Relaxed surfaces of BaSrTiPdO6 (F-43m)

Miller indices refer to the conventional cell with roughly a = 7.9 Å. A slab's termination, or an adsorbate's site, needn't be the most stable one. Unless it was free, the lattice is the bulk crystal's, which may come from another functional.

A (100) slab (3 Ba, 18 O, 3 Pd, 3 Sr and 3 Ti atoms), relaxed in r2SCAN with the first 10 atoms held:
30
Lattice="5.5995 0 0 0 5.5995 0 0 0 25.7216" pbc="T T F"
O 0 0 11.905
Sr 2.8 0 11.882
Ba 0 2.8 11.882
O 2.8 2.8 11.859
Ti 0 0 13.862
O 1.384 1.384 13.862
O 4.216 1.384 13.862
Pd 2.8 2.8 13.862
O 1.384 4.216 13.862
O 4.216 4.216 13.862
O 0 0 7.836
Ba 2.8 0 7.916
O 2.8 2.8 7.929
Sr 0 2.8 8.196
Pd 0 0 9.843
O 1.418 1.408 9.835
O 4.182 1.408 9.835
Ti 2.8 2.8 9.812
O 1.418 4.191 9.835
O 4.182 4.191 9.835
O 0 0 15.861
Ba 2.8 0 15.93
O 2.8 2.8 15.859
Sr 0 2.8 16.028
Ti 2.8 2.8 17.707
Pd 0 0 17.816
O 1.408 1.452 17.821
O 4.192 1.452 17.821
O 1.408 4.148 17.821
O 4.192 4.148 17.821

A (110) slab (4 Ba, 24 O, 4 Pd, 4 Sr and 4 Ti atoms), relaxed in r2SCAN:
40
Lattice="5.5995 0 0 0 7.9189 0 0 0 27.0315" pbc="T T F"
O 4.382 7.786 8.115
O 1.166 4.103 8.267
Ba 5.545 1.937 9.13
O 2.809 2.038 9.169
O 2.925 5.875 9.348
Pd 2.922 7.889 9.299
Ti 2.506 3.958 9.361
Sr 5.509 5.943 9.38
O 1.162 7.89 10.529
O 4.348 3.925 10.571
O 3.945 0.121 10.93
O 1.563 3.885 10.927
Ti 0.113 0.029 12.089
Sr 2.864 2.02 12.139
O 5.585 1.956 12.093
Pd 5.577 3.952 12.119
Ba 2.829 5.935 12.13
O 5.585 5.97 12.082
O 1.502 0.056 13.327
O 4.08 3.932 13.436
O 4.319 7.891 13.595
O 1.298 4.016 13.705
O 2.814 2.011 14.95
Ba 5.57 1.976 14.902
Ti 2.687 3.988 14.943
O 2.815 5.915 14.939
Sr 5.536 5.98 14.892
Pd 2.823 7.912 14.912
O 4.454 4.081 16.102
O 1.236 7.845 16.104
O 1.638 3.931 16.502
O 4.051 7.885 16.461
O 5.474 1.915 17.684
Sr 2.89 1.983 17.652
Pd 5.478 3.93 17.732
Ti 0.293 7.918 17.67
Ba 2.854 5.896 17.901
O 5.59 5.997 17.863
O 1.633 0.143 18.764
O 4.017 3.826 18.916

A (211) slab (7 Ba, 42 O, 7 Pd, 7 Sr and 7 Ti atoms), relaxed in r2SCAN with the first 26 atoms held:
70
Lattice="5.5995 0 0 0 13.716 0 0 0 27.1338" pbc="T T F"
O 0 3.442 11.932
Ti 2.8 0 11.95
Ba 2.8 3.429 11.95
Pd 2.8 6.858 11.95
O 0 10.274 11.969
Sr 2.8 10.287 11.95
O 1.416 1.13 12.749
O 4.183 1.13 12.749
O 1.384 8.014 12.768
O 4.216 8.014 12.768
O 2.8 12.586 13.548
Pd 0 2.286 13.567
Sr 0 5.715 13.567
O 2.8 5.702 13.586
Ti 0 9.144 13.567
Ba 0 12.573 13.567
O 1.416 3.442 14.385
O 4.183 3.442 14.385
O 1.384 10.274 14.366
O 4.216 10.274 14.366
O 0 1.13 15.202
Sr 2.8 1.143 15.183
Ti 2.8 4.572 15.183
O 0 8.014 15.165
Ba 2.8 8.001 15.183
Pd 2.8 11.43 15.183
O 2.749 8.194 7.598
O 1.412 1.184 8.156
Ba 2.649 12.681 8.581
Sr 2.854 5.951 8.674
O 5.382 5.907 8.838
O 5.424 12.733 8.79
Pd 2.453 2.443 8.947
Ti 2.761 9.258 8.941
O 1.459 4.015 9.052
O 4.16 10.326 9.432
O 1.351 10.35 9.383
O 4.145 3.528 9.536
Ti 5.462 4.685 10.143
O 3.034 1.044 10.242
Sr 5.527 1.064 10.341
O 2.794 8.007 10.308
Pd 5.543 11.488 10.263
Ba 5.596 8.025 10.386
O 1.403 5.74 11.118
O 1.391 12.642 11.08
O 4.233 5.731 11.234
O 4.117 12.534 11.16
O 4.202 12.585 15.936
O 1.42 5.699 16.002
O 4.177 5.702 15.998
O 1.43 12.618 15.972
Sr 5.595 10.247 16.635
Ba 5.594 3.352 16.849
O 2.807 3.482 16.821
Pd 5.597 6.798 16.884
O 2.797 10.348 16.886
Ti 5.581 13.508 16.937
O 4.126 0.949 17.675
O 1.379 0.955 17.792
O 1.382 7.96 17.756
O 4.216 7.966 17.752
Ti 2.796 9.036 18.22
O 5.574 12.264 18.209
Sr 2.793 5.672 18.275
Pd 2.776 2.151 18.43
O 5.594 5.541 18.362
Ba 2.78 12.43 18.66
O 2.766 3.517 19.554
O 2.788 10.007 19.622

A (311) slab (10 Ba, 60 O, 10 Pd, 10 Sr and 10 Ti atoms), relaxed in r2SCAN with the first 38 atoms held:
100
Lattice="9.6987 0 0 3.2329 10.7223 0 0 0 27.7382" pbc="T T F"
Sr 3.233 1.95 12.078
O 8.063 1.938 12.071
O 4.032 4.633 12.099
O 8.881 4.65 12.071
Sr 4.849 7.311 12.078
O 9.68 7.299 12.071
O 5.648 9.994 12.099
O 10.498 10.011 12.071
Pd 9.699 2.924 12.675
Pd 11.315 8.285 12.675
O 0.818 1.199 13.279
O 5.667 1.216 13.251
O 1.635 3.91 13.279
Ba 6.466 3.899 13.272
O 2.434 6.56 13.279
O 7.283 6.577 13.251
O 3.252 9.271 13.279
Ba 8.082 9.26 13.272
Ti 3.233 4.874 13.869
Ti 4.849 10.235 13.869
O 3.214 0.476 14.459
Sr 8.082 0.487 14.466
O 4.032 3.188 14.459
O 8.881 3.171 14.487
O 4.831 5.837 14.459
Sr 9.699 5.849 14.466
O 5.648 8.549 14.459
O 10.498 8.532 14.487
Pd 4.849 1.462 15.063
Pd 6.466 6.823 15.063
O 2.434 5.115 15.639
O 4.05 10.476 15.639
Ba 1.616 2.437 15.66
O 6.485 2.448 15.667
O 7.283 5.098 15.667
Ba 3.233 7.798 15.66
O 8.101 7.809 15.667
O 8.9 10.459 15.667
O 11.347 7.14 8.149
O 10.365 3.858 8.175
Pd 10.237 5.687 8.192
Ba 4.905 1.456 8.478
O 5.934 4.036 8.514
Ba 6.488 6.799 8.456
O 12.113 9.246 8.522
O 7.563 9.436 8.548
O 9.832 1.646 8.582
Ti 3.257 7.877 9.233
Ti 1.573 2.347 9.255
O 3.268 3.369 9.549
O 4.095 6.107 9.497
O 8.868 6.078 9.452
O 2.544 0.774 9.64
O 4.927 8.655 9.612
O 7.129 0.774 9.735
Sr 8.027 3.278 9.715
Sr 9.748 8.92 9.707
Pd 4.891 4.376 10.155
Pd 6.53 9.72 10.215
O 6.55 5.404 10.826
O 7.334 7.974 10.834
Ba 12.899 10.714 10.773
O 4.839 0.019 10.91
O 0.892 2.734 10.931
O 5.626 2.663 10.901
O 2.487 7.948 10.89
Ba 1.746 5.33 10.98
Ti 6.445 0.978 11.401
Ti 8.057 6.351 11.544
Ti 8.09 3.405 16.166
Ti 9.694 8.78 16.321
Sr 4.642 4.439 16.644
O 5.595 6.91 16.843
O 10.516 7.075 16.823
O 11.32 9.764 16.806
O 8.82 1.781 16.92
O 4.048 1.86 16.885
O 9.588 4.349 16.926
Sr 6.555 9.76 17.013
Pd 9.655 0.022 17.53
Pd 11.292 5.367 17.582
O 9.065 8.971 18.01
O 1.536 1.102 18.141
O 3.909 8.966 18.102
Ba 6.445 0.86 18.208
O 2.37 3.646 18.227
O 3.208 6.361 18.171
Ba 8.139 6.445 18.188
O 7.272 3.665 18.41
Ti 3.213 1.863 18.528
Ti 4.906 7.413 18.496
Sr 9.75 2.945 19.031
Sr 11.337 8.25 18.989
O 6.319 8.22 19.062
O 8.735 0.252 19.245
O 3.971 0.43 19.152
O 10.374 5.69 19.276
Pd 5.777 4.119 19.453
O 4.685 2.696 19.73
O 5.653 5.918 19.703
